Relaxed structures from a DFT study of Si at the coincidence interface of W(001) with TiN(001)

They can include metastable forms and reference structures, such as a clean host or a free molecule. Learned potentials proposed many of the starting structures, and made any amorphous part.

A slab (N36SiTi36W71), relaxed in r2SCAN with the first 26 atoms held:
144
Lattice="6.3378 6.3378 0 -6.3378 6.3378 0 0 0 34.14" pbc="T T F"
N 4.22 8.4 12.74
Ti -2.116 4.141 12.835
Ti 2.026 4.206 12.84
N -2.119 6.201 12.781
Ti 0.068 2.067 12.921
N -0.037 4.132 12.942
Ti -4.272 6.193 12.874
Ti 0.036 6.19 12.873
Ti 2.041 8.398 12.907
Ti 0.068 10.536 12.866
Ti 4.22 6.175 13.001
N 2.133 6.314 12.973
N 6.306 6.317 12.971
N -4.193 8.297 13.003
N -0.04 8.288 12.989
Ti -2.117 8.389 13.007
N 2.137 10.468 12.963
N -2.12 10.441 13.229
W -0.519 0.673 15.1
W -3.765 3.986 15.102
W -0.496 3.985 15.098
W 2.596 7.008 15.104
W -3.68 7.329 15.145
W -0.574 7.338 15.132
W 2.849 3.907 15.223
W -0.785 10.265 15.238
Si -2.121 4.137 4.842
N 0.009 2.003 6.538
N 2.113 4.129 6.527
N 4.22 6.248 6.494
N -4.244 6.265 6.548
N 0.007 6.265 6.546
N 2.093 8.341 6.54
N -2.118 8.354 6.5
N -0.01 10.467 6.527
N -2.118 4.132 6.639
Ti 0.052 4.13 6.591
Ti -2.118 6.305 6.575
Ti 4.219 8.296 6.569
Ti 2.05 10.468 6.591
Ti 2.109 6.251 6.682
Ti -4.229 8.352 6.683
Ti -0.007 8.352 6.684
Ti -2.118 10.47 6.697
Ti -0.007 12.589 6.683
Ti -2.119 4.133 8.608
N -0.003 4.131 8.635
N -2.118 6.247 8.623
N 4.22 8.354 8.617
N 2.104 10.47 8.638
Ti -0.006 2.03 8.669
Ti 2.102 4.138 8.725
Ti -4.23 6.229 8.681
Ti -0.006 6.228 8.678
N 2.109 6.249 8.681
Ti 4.221 6.231 8.666
N -4.23 8.358 8.684
Ti -2.118 8.371 8.675
N -0.006 8.359 8.684
Ti 2.109 8.369 8.671
N -2.117 10.471 8.702
Ti 0.001 10.476 8.726
N -0.007 12.586 8.684
N 0.004 2.025 10.808
N -2.119 4.133 10.754
Ti -0.019 4.12 10.762
N 2.113 4.132 10.809
N -4.231 6.245 10.797
N -0.005 6.245 10.794
N 4.22 6.235 10.834
Ti -2.118 6.298 10.815
Ti 2.135 6.28 10.795
Ti -4.199 8.346 10.819
Ti -0.04 8.345 10.815
Ti 4.223 8.319 10.828
N -2.119 8.37 10.845
N 2.099 8.362 10.806
Ti -2.116 10.459 10.805
N -0.011 10.47 10.821
Ti 2.117 10.459 10.771
Ti -0.033 12.618 10.8
W -2.131 2.386 16.595
W 1.019 2.396 16.638
W -5.287 5.555 16.625
W -2.129 5.565 16.601
W 1.024 5.553 16.622
W 1.055 8.736 16.639
W 4.203 5.592 16.712
W -2.131 8.706 16.779
W -3.706 3.978 18.247
W -0.558 3.977 18.247
W -0.543 0.817 18.258
W 2.607 3.982 18.278
W -3.724 7.13 18.268
W -0.537 7.131 18.262
W 2.617 7.156 18.262
W -0.534 10.32 18.285
W -2.132 2.397 19.813
W 1.031 2.391 19.832
W -5.298 5.561 19.832
W -2.132 5.555 19.82
W 1.036 5.563 19.834
W 4.207 5.57 19.849
W 1.043 8.731 19.833
W -2.131 8.729 19.866
W -0.549 0.81 21.416
W -3.716 3.976 21.415
W -0.547 3.978 21.422
W 2.622 3.978 21.419
W -3.716 7.147 21.421
W -0.547 7.145 21.413
W 2.622 7.149 21.427
W -0.546 10.317 21.424
W -2.129 2.395 22.989
W 1.032 2.398 23
W -5.298 5.564 23.002
W -2.127 5.557 22.999
W 1.032 5.558 23.008
W 4.202 5.563 23.009
W -2.133 8.73 23.015
W 1.038 8.727 23.003
W -0.551 0.822 24.575
W -3.704 3.974 24.573
W -0.541 3.986 24.614
W 2.601 3.967 24.557
W -0.558 7.125 24.557
W 2.62 7.146 24.599
W -3.697 7.165 24.576
W -0.547 10.316 24.573
W -2.11 2.416 26.149
W -5.27 5.595 26.147
W 1.054 2.398 26.199
W 4.173 5.524 26.17
W -2.128 5.58 26.2
W 1.029 5.556 26.22
W -2.131 8.733 26.216
W 0.997 8.699 26.17
W 2.612 3.951 27.573
W 5.63 6.959 27.632
W -0.572 7.138 27.573
W -3.696 7.171 27.586
W 2.814 7.344 27.647
W 2.433 10.157 27.631
W -0.339 10.525 27.642
